Relaxed structures from a DFT study of these cases:
- solid C2H4Cl6Si2 (SMILES Cl[Si](Cl)(Cl)CC[Si](Cl)(Cl)Cl); molecular crystal, 2 formula units per primitive cell
- gaseous C2H4Cl6Si2 (SMILES Cl[Si](Cl)(Cl)CC[Si](Cl)(Cl)Cl); 2 formula units per primitive cell

They can include metastable forms, forms that only their symmetry keeps from distorting, and reference structures, such as a clean host or a free molecule. Many lattices were held, and may come from another functional.

The crystal (C2H4Cl6Si2), relaxed in rev-vdW-DF2 with the lattice free:
{"group": "P2_1/c", "cell": {"a": 6.138, "b": 9.369, "c": 11.024, "beta": 122.3}, "sites": [["C", "4e", 0.1348, 0.5199, 0.0162], ["Cl", "4e", 0.0968, 0.6532, 0.5989], ["Cl", "4e", 0.3364, 0.5964, 0.3464], ["Cl", "4e", 0.3388, 0.1985, 0.3026], ["H", "4e", 0.1247, 0.561, 0.9192], ["H", "4e", 0.2631, 0.0744, 0.5523], ["Si", "4e", 0.3001, 0.659, 0.1582]]}

A free molecule (2 C, 6 Cl, 4 H and 2 Si atoms), relaxed in rev-vdW-DF2:
14
pbc="F F F"
H -1.437 -0.54 -0.26
H -0.113 -0.591 -1.436
H 1.437 0.54 0.26
H 0.113 0.591 1.436
Cl -2.36 1.493 -2.721
Cl -1.837 2.759 0.317
Cl 0.648 2.664 -1.89
Cl 2.36 -1.493 2.721
Cl 1.837 -2.759 -0.317
Cl -0.648 -2.664 1.89
C -0.511 -0.027 -0.575
C 0.511 0.027 0.575
Si -1.002 1.66 -1.199
Si 1.002 -1.66 1.199
